Relaxed surfaces of C21Ti28Si2Au12 (P-3)

Miller indices refer to the conventional cell with roughly a = 8.2 Å, c = 13.7 Å. A slab's termination, or an adsorbate's site, needn't be the most stable one. Unless it was free, the lattice is the bulk crystal's, which may come from another functional.

A (0001) slab with H added as an adsorbate (12 Au, 21 C, 1 H, 2 Si and 28 Ti atoms), relaxed in r2SCAN with the first 42 atoms held:
64
Lattice="8.1711 0 0 -4.0855 7.0764 0 0 0 26.4265" pbc="T T F"
Si 4.086 2.359 6.203
Au 1.768 0.445 6.268
Au 6.902 1.309 6.268
Au 1.252 3.389 6.274
Au -1.777 4.298 6.274
Au 3.587 5.323 6.268
Au 0.525 6.467 6.274
Ti 0 0 8.371
Ti 5.23 1.034 8.38
Ti 2.366 2.029 8.38
Ti -0.576 3.024 8.369
Ti 4.66 4.013 8.38
Ti 1.755 5.066 8.369
Ti -1.179 6.063 8.369
C 3.498 0.669 9.426
C 0.581 1.686 9.412
C 5.843 2.694 9.426
C 2.916 3.713 9.426
C 0 4.718 9.408
C -2.916 5.73 9.412
C 2.335 6.737 9.412
Ti 1.751 0.336 10.77
Ti 7.005 1.348 10.77
Ti 4.086 2.359 10.786
Ti 1.168 3.367 10.767
Ti -1.754 4.381 10.767
Ti 3.501 5.392 10.77
Ti 0.585 6.404 10.767
C 0 0 11.963
C 5.253 1.01 11.964
C 2.333 2.022 11.964
C -0.584 3.032 11.962
C 4.67 4.045 11.964
C 1.752 5.055 11.962
C -1.168 6.066 11.962
Ti 0 4.718 13.14
Ti 3.5 0.672 13.16
Ti 0.584 1.684 13.156
Ti 5.839 2.695 13.16
Ti 2.917 3.709 13.16
Ti -2.919 5.728 13.156
Ti 2.335 6.74 13.156
C 1.75 0.342 14.515
C 7 1.345 14.515
C 4.086 2.359 14.52
C 1.168 3.368 14.507
C -1.753 4.381 14.507
C 3.507 5.39 14.515
C 0.585 6.404 14.507
Ti 0 0 15.539
Ti 5.257 1.005 15.553
Ti 2.327 2.021 15.553
Ti -0.579 3.048 15.551
Ti 4.672 4.05 15.553
Ti 1.735 5.051 15.551
Ti -1.157 6.054 15.551
Au 3.556 0.657 17.648
Au 5.824 2.751 17.648
Au 2.877 3.668 17.648
Si 0 4.718 17.599
Au 0.503 1.693 17.66
Au -2.871 5.795 17.66
Au 2.368 6.666 17.66
H 0 4.718 19.089

A (0001) slab (12 Au, 21 C, 2 Si and 28 Ti atoms), relaxed in r2SCAN with the first 42 atoms held:
63
Lattice="8.1711 0 0 -4.0855 7.0764 0 0 0 26.4265" pbc="T T F"
Si 4.086 2.359 6.203
Au 1.768 0.445 6.268
Au 6.902 1.309 6.268
Au 1.252 3.389 6.274
Au -1.777 4.298 6.274
Au 3.587 5.323 6.268
Au 0.525 6.467 6.274
Ti 0 0 8.371
Ti 5.23 1.034 8.38
Ti 2.366 2.029 8.38
Ti -0.576 3.024 8.369
Ti 4.66 4.013 8.38
Ti 1.755 5.066 8.369
Ti -1.179 6.063 8.369
C 3.498 0.669 9.426
C 0.581 1.686 9.412
C 5.843 2.694 9.426
C 2.916 3.713 9.426
C 0 4.718 9.408
C -2.916 5.73 9.412
C 2.335 6.737 9.412
Ti 1.751 0.336 10.77
Ti 7.005 1.348 10.77
Ti 4.086 2.359 10.786
Ti 1.168 3.367 10.767
Ti -1.754 4.381 10.767
Ti 3.501 5.392 10.77
Ti 0.585 6.404 10.767
C 0 0 11.963
C 5.253 1.01 11.964
C 2.333 2.022 11.964
C -0.584 3.032 11.962
C 4.67 4.045 11.964
C 1.752 5.055 11.962
C -1.168 6.066 11.962
Ti 0 4.718 13.14
Ti 3.5 0.672 13.16
Ti 0.584 1.684 13.156
Ti 5.839 2.695 13.16
Ti 2.917 3.709 13.16
Ti -2.919 5.728 13.156
Ti 2.335 6.74 13.156
C 1.75 0.34 14.515
C 7.001 1.345 14.515
C 4.086 2.359 14.518
C 1.17 3.364 14.5
C -1.757 4.382 14.5
C 3.505 5.391 14.515
C 0.588 6.407 14.5
Ti -0.575 3.065 15.546
Ti 1.719 5.046 15.546
Ti -1.144 6.042 15.546
Ti 0 0 15.556
Ti 5.263 1.013 15.556
Ti 2.331 2.012 15.556
Ti 4.662 4.052 15.556
Au 3.554 0.607 17.654
Au 0.51 1.755 17.659
Au 5.868 2.774 17.654
Au 2.835 3.695 17.654
Si 0 4.718 17.719
Au -2.821 5.757 17.659
Au 2.311 6.641 17.659

A (0001) slab with Cl added as an adsorbate (12 Au, 21 C, 1 Cl, 2 Si and 28 Ti atoms), relaxed in r2SCAN with the first 42 atoms held:
64
Lattice="8.1711 0 0 -4.0855 7.0764 0 0 0 26.4265" pbc="T T F"
Si 4.086 2.359 6.203
Au 1.768 0.445 6.268
Au 6.902 1.309 6.268
Au 1.252 3.389 6.274
Au -1.777 4.298 6.274
Au 3.587 5.323 6.268
Au 0.525 6.467 6.274
Ti 0 0 8.371
Ti 5.23 1.034 8.38
Ti 2.366 2.029 8.38
Ti -0.576 3.024 8.369
Ti 4.66 4.013 8.38
Ti 1.755 5.066 8.369
Ti -1.179 6.063 8.369
C 3.498 0.669 9.426
C 0.581 1.686 9.412
C 5.843 2.694 9.426
C 2.916 3.713 9.426
C 0 4.718 9.408
C -2.916 5.73 9.412
C 2.335 6.737 9.412
Ti 1.751 0.336 10.77
Ti 7.005 1.348 10.77
Ti 4.086 2.359 10.786
Ti 1.168 3.367 10.767
Ti -1.754 4.381 10.767
Ti 3.501 5.392 10.77
Ti 0.585 6.404 10.767
C 0 0 11.963
C 5.253 1.01 11.964
C 2.333 2.022 11.964
C -0.584 3.032 11.962
C 4.67 4.045 11.964
C 1.752 5.055 11.962
C -1.168 6.066 11.962
Ti 0 4.718 13.14
Ti 3.5 0.672 13.16
Ti 0.584 1.684 13.156
Ti 5.839 2.695 13.16
Ti 2.917 3.709 13.16
Ti -2.919 5.728 13.156
Ti 2.335 6.74 13.156
C 1.75 0.342 14.514
C 7 1.345 14.514
C 4.086 2.359 14.523
C 1.168 3.368 14.506
C -1.753 4.381 14.506
C 3.506 5.39 14.514
C 0.585 6.404 14.506
Ti 0 0 15.538
Ti 5.257 1.003 15.553
Ti 2.326 2.022 15.553
Ti -0.58 3.049 15.551
Ti 4.673 4.051 15.553
Ti 1.735 5.05 15.551
Ti -1.155 6.054 15.551
Au 3.56 0.669 17.648
Au 5.812 2.749 17.648
Au 2.885 3.659 17.648
Si 0 4.718 17.557
Au 0.505 1.677 17.662
Au -2.885 5.8 17.662
Au 2.38 6.675 17.662
Cl 0 4.718 19.672

A (0001) slab with Cl added as an adsorbate (12 Au, 21 C, 1 Cl, 2 Si and 28 Ti atoms), relaxed in r2SCAN with the first 42 atoms held:
64
Lattice="8.1711 0 0 -4.0855 7.0764 0 0 0 26.4265" pbc="T T F"
Si 4.086 2.359 6.203
Au 1.768 0.445 6.268
Au 6.902 1.309 6.268
Au 1.252 3.389 6.274
Au -1.777 4.298 6.274
Au 3.587 5.323 6.268
Au 0.525 6.467 6.274
Ti 0 0 8.371
Ti 5.23 1.034 8.38
Ti 2.366 2.029 8.38
Ti -0.576 3.024 8.369
Ti 4.66 4.013 8.38
Ti 1.755 5.066 8.369
Ti -1.179 6.063 8.369
C 3.498 0.669 9.426
C 0.581 1.686 9.412
C 5.843 2.694 9.426
C 2.916 3.713 9.426
C 0 4.718 9.408
C -2.916 5.73 9.412
C 2.335 6.737 9.412
Ti 1.751 0.336 10.77
Ti 7.005 1.348 10.77
Ti 4.086 2.359 10.786
Ti 1.168 3.367 10.767
Ti -1.754 4.381 10.767
Ti 3.501 5.392 10.77
Ti 0.585 6.404 10.767
C 0 0 11.963
C 5.253 1.01 11.964
C 2.333 2.022 11.964
C -0.584 3.032 11.962
C 4.67 4.045 11.964
C 1.752 5.055 11.962
C -1.168 6.066 11.962
Ti 0 4.718 13.14
Ti 3.5 0.672 13.16
Ti 0.584 1.684 13.156
Ti 5.839 2.695 13.16
Ti 2.917 3.709 13.16
Ti -2.919 5.728 13.156
Ti 2.335 6.74 13.156
C 1.748 0.34 14.51
C 7.003 1.344 14.51
C 4.086 2.359 14.515
C 1.17 3.363 14.5
C -1.758 4.382 14.5
C 3.506 5.393 14.51
C 0.589 6.408 14.5
Ti 0 0 15.55
Ti 5.258 1.012 15.556
Ti 2.333 2.016 15.556
Ti -0.599 3.061 15.559
Ti 4.665 4.048 15.556
Ti 1.735 5.027 15.559
Ti -1.135 6.065 15.559
Au 3.538 0.557 17.661
Au 0.557 1.731 17.655
Au 5.919 2.786 17.661
Au 2.799 3.733 17.661
Si 0 4.718 17.713
Au -2.865 5.728 17.655
Au 2.308 6.693 17.655
Cl 4.086 2.359 19.638

A (0001) slab with Cl added as an adsorbate (12 Au, 21 C, 1 Cl, 2 Si and 28 Ti atoms), relaxed in r2SCAN with the first 42 atoms held:
64
Lattice="8.1711 0 0 -4.0855 7.0764 0 0 0 26.4265" pbc="T T F"
Si 4.086 2.359 6.203
Au 1.768 0.445 6.268
Au 6.902 1.309 6.268
Au 1.252 3.389 6.274
Au -1.777 4.298 6.274
Au 3.587 5.323 6.268
Au 0.525 6.467 6.274
Ti 0 0 8.371
Ti 5.23 1.034 8.38
Ti 2.366 2.029 8.38
Ti -0.576 3.024 8.369
Ti 4.66 4.013 8.38
Ti 1.755 5.066 8.369
Ti -1.179 6.063 8.369
C 3.498 0.669 9.426
C 0.581 1.686 9.412
C 5.843 2.694 9.426
C 2.916 3.713 9.426
C 0 4.718 9.408
C -2.916 5.73 9.412
C 2.335 6.737 9.412
Ti 1.751 0.336 10.77
Ti 7.005 1.348 10.77
Ti 4.086 2.359 10.786
Ti 1.168 3.367 10.767
Ti -1.754 4.381 10.767
Ti 3.501 5.392 10.77
Ti 0.585 6.404 10.767
C 0 0 11.963
C 5.253 1.01 11.964
C 2.333 2.022 11.964
C -0.584 3.032 11.962
C 4.67 4.045 11.964
C 1.752 5.055 11.962
C -1.168 6.066 11.962
Ti 0 4.718 13.14
Ti 3.5 0.672 13.16
Ti 0.584 1.684 13.156
Ti 5.839 2.695 13.16
Ti 2.917 3.709 13.16
Ti -2.919 5.728 13.156
Ti 2.335 6.74 13.156
C 1.743 0.34 14.507
C 7.004 1.353 14.531
C 4.092 2.349 14.526
C 1.155 3.376 14.514
C -1.752 4.372 14.513
C 3.507 5.386 14.509
C 0.591 6.407 14.466
Ti 2.308 2.025 15.535
Ti 1.726 5.083 15.548
Ti -1.149 6.048 15.523
Ti 4.091 7.059 15.542
Ti 5.242 0.983 15.57
Ti -0.569 3.031 15.576
Ti 4.677 4.047 15.568
Au 0.514 1.643 17.647
Au 5.829 2.632 17.638
Au 3.418 0.841 17.714
Au 2.838 3.631 17.677
Si 0.231 5.619 17.725
Au -2.721 5.659 17.66
Au 2.531 6.51 17.802
Cl 0.079 0.041 19.789

A (0001) slab (12 Au, 21 C, 2 Si and 28 Ti atoms), relaxed in r2SCAN with the first 42 atoms held:
63
Lattice="8.1711 0 0 -4.0855 7.0764 0 0 0 26.4265" pbc="T T F"
Si 4.086 2.359 6.203
Au 1.768 0.445 6.268
Au 6.902 1.309 6.268
Au 1.252 3.389 6.274
Au -1.777 4.298 6.274
Au 3.587 5.323 6.268
Au 0.525 6.467 6.274
Ti 0 0 8.371
Ti 5.23 1.034 8.38
Ti 2.366 2.029 8.38
Ti -0.576 3.024 8.369
Ti 4.66 4.013 8.38
Ti 1.755 5.066 8.369
Ti -1.179 6.063 8.369
C 3.498 0.669 9.426
C 0.581 1.686 9.412
C 5.843 2.694 9.426
C 2.916 3.713 9.426
C 0 4.718 9.408
C -2.916 5.73 9.412
C 2.335 6.737 9.412
Ti 1.751 0.336 10.77
Ti 7.005 1.348 10.77
Ti 4.086 2.359 10.786
Ti 1.168 3.367 10.767
Ti -1.754 4.381 10.767
Ti 3.501 5.392 10.77
Ti 0.585 6.404 10.767
C 0 0 11.963
C 5.253 1.01 11.964
C 2.333 2.022 11.964
C -0.584 3.032 11.962
C 4.67 4.045 11.964
C 1.752 5.055 11.962
C -1.168 6.066 11.962
Ti 0 4.718 13.14
Ti 3.5 0.672 13.16
Ti 0.584 1.684 13.156
Ti 5.839 2.695 13.16
Ti 2.917 3.709 13.16
Ti -2.919 5.728 13.156
Ti 2.335 6.74 13.156
C 1.753 0.337 14.512
C 7.002 1.357 14.535
C 4.09 2.35 14.526
C 1.155 3.374 14.516
C -1.756 4.372 14.527
C 3.507 5.385 14.515
C 0.589 6.409 14.457
Ti 2.323 2.023 15.529
Ti 1.716 5.073 15.531
Ti -1.128 6.057 15.528
Ti -4.075 7.062 15.535
Ti 5.246 0.982 15.57
Ti -0.583 3.04 15.578
Ti 4.661 4.04 15.571
Au 5.826 2.646 17.64
Au 3.409 0.869 17.733
Au 0.512 1.596 17.669
Au 2.662 3.639 17.697
Au -2.738 5.642 17.66
Si 0.289 5.672 17.743
Au 2.6 6.574 17.741

A (0001) slab with H added as an adsorbate (12 Au, 21 C, 1 H, 2 Si and 28 Ti atoms), relaxed in r2SCAN with the first 42 atoms held:
64
Lattice="8.1711 0 0 -4.0855 7.0764 0 0 0 26.4265" pbc="T T F"
Si 4.086 2.359 6.203
Au 1.768 0.445 6.268
Au 6.902 1.309 6.268
Au 1.252 3.389 6.274
Au -1.777 4.298 6.274
Au 3.587 5.323 6.268
Au 0.525 6.467 6.274
Ti 0 0 8.371
Ti 5.23 1.034 8.38
Ti 2.366 2.029 8.38
Ti -0.576 3.024 8.369
Ti 4.66 4.013 8.38
Ti 1.755 5.066 8.369
Ti -1.179 6.063 8.369
C 3.498 0.669 9.426
C 0.581 1.686 9.412
C 5.843 2.694 9.426
C 2.916 3.713 9.426
C 0 4.718 9.408
C -2.916 5.73 9.412
C 2.335 6.737 9.412
Ti 1.751 0.336 10.77
Ti 7.005 1.348 10.77
Ti 4.086 2.359 10.786
Ti 1.168 3.367 10.767
Ti -1.754 4.381 10.767
Ti 3.501 5.392 10.77
Ti 0.585 6.404 10.767
C 0 0 11.963
C 5.253 1.01 11.964
C 2.333 2.022 11.964
C -0.584 3.032 11.962
C 4.67 4.045 11.964
C 1.752 5.055 11.962
C -1.168 6.066 11.962
Ti 0 4.718 13.14
Ti 3.5 0.672 13.16
Ti 0.584 1.684 13.156
Ti 5.839 2.695 13.16
Ti 2.917 3.709 13.16
Ti -2.919 5.728 13.156
Ti 2.335 6.74 13.156
C 1.755 0.342 14.527
C 6.998 1.366 14.533
C 4.087 2.356 14.52
C 1.161 3.363 14.51
C -1.758 4.38 14.453
C 3.526 5.397 14.509
C 0.571 6.386 14.518
Ti 0.002 0.024 15.524
Ti 5.235 0.977 15.526
Ti 1.802 5.014 15.53
Ti -1.187 6.02 15.545
Ti 2.351 2.064 15.591
Ti -0.62 3.086 15.562
Ti 4.668 4.042 15.588
H 2.95 3.722 16.439
Au 3.476 0.514 17.691
Au 0.545 1.885 17.688
Au 2.372 6.724 17.722
Au 5.494 2.295 17.82
Si -1.748 4.412 17.839
Au 0.572 4.686 17.829
Au -3.103 6.29 17.835

A (0001) slab with Cl added as an adsorbate (12 Au, 21 C, 1 Cl, 2 Si and 28 Ti atoms), relaxed in HSE06+D4 with the first 42 atoms held:
64
Lattice="8.1711 0 0 -4.0855 7.0764 0 0 0 26.4265" pbc="T T F"
Si 4.086 2.359 6.203
Au 1.768 0.445 6.268
Au 6.902 1.309 6.268
Au 1.252 3.389 6.274
Au -1.777 4.298 6.274
Au 3.587 5.323 6.268
Au 0.525 6.467 6.274
Ti 0 0 8.371
Ti 5.23 1.034 8.38
Ti 2.366 2.029 8.38
Ti -0.576 3.024 8.369
Ti 4.66 4.013 8.38
Ti 1.755 5.066 8.369
Ti -1.179 6.063 8.369
C 3.498 0.669 9.426
C 0.581 1.686 9.412
C 5.843 2.694 9.426
C 2.916 3.713 9.426
C 0 4.718 9.408
C -2.916 5.73 9.412
C 2.335 6.737 9.412
Ti 1.751 0.336 10.77
Ti 7.005 1.348 10.77
Ti 4.086 2.359 10.786
Ti 1.168 3.367 10.767
Ti -1.754 4.381 10.767
Ti 3.501 5.392 10.77
Ti 0.585 6.404 10.767
C 0 0 11.963
C 5.253 1.01 11.964
C 2.333 2.022 11.964
C -0.584 3.032 11.962
C 4.67 4.045 11.964
C 1.752 5.055 11.962
C -1.168 6.066 11.962
Ti 0 4.718 13.14
Ti 3.5 0.672 13.16
Ti 0.584 1.684 13.156
Ti 5.839 2.695 13.16
Ti 2.917 3.709 13.16
Ti -2.919 5.728 13.156
Ti 2.335 6.74 13.156
C 1.749 0.343 14.49
C 7 1.343 14.49
C 4.086 2.359 14.499
C 1.169 3.367 14.479
C -1.754 4.38 14.479
C 3.508 5.39 14.49
C 0.585 6.406 14.479
Ti 0 0 15.494
Ti 5.256 1.001 15.511
Ti 2.325 2.024 15.511
Ti -0.58 3.05 15.51
Ti 4.676 4.051 15.511
Ti 1.734 5.049 15.51
Ti -1.154 6.053 15.51
Si 0 4.718 17.455
Au 3.54 0.675 17.595
Au 0.506 1.673 17.614
Au 5.816 2.729 17.595
Au 2.9 3.673 17.595
Au -2.89 5.801 17.614
Au 2.384 6.678 17.614
Cl 0 4.718 19.566
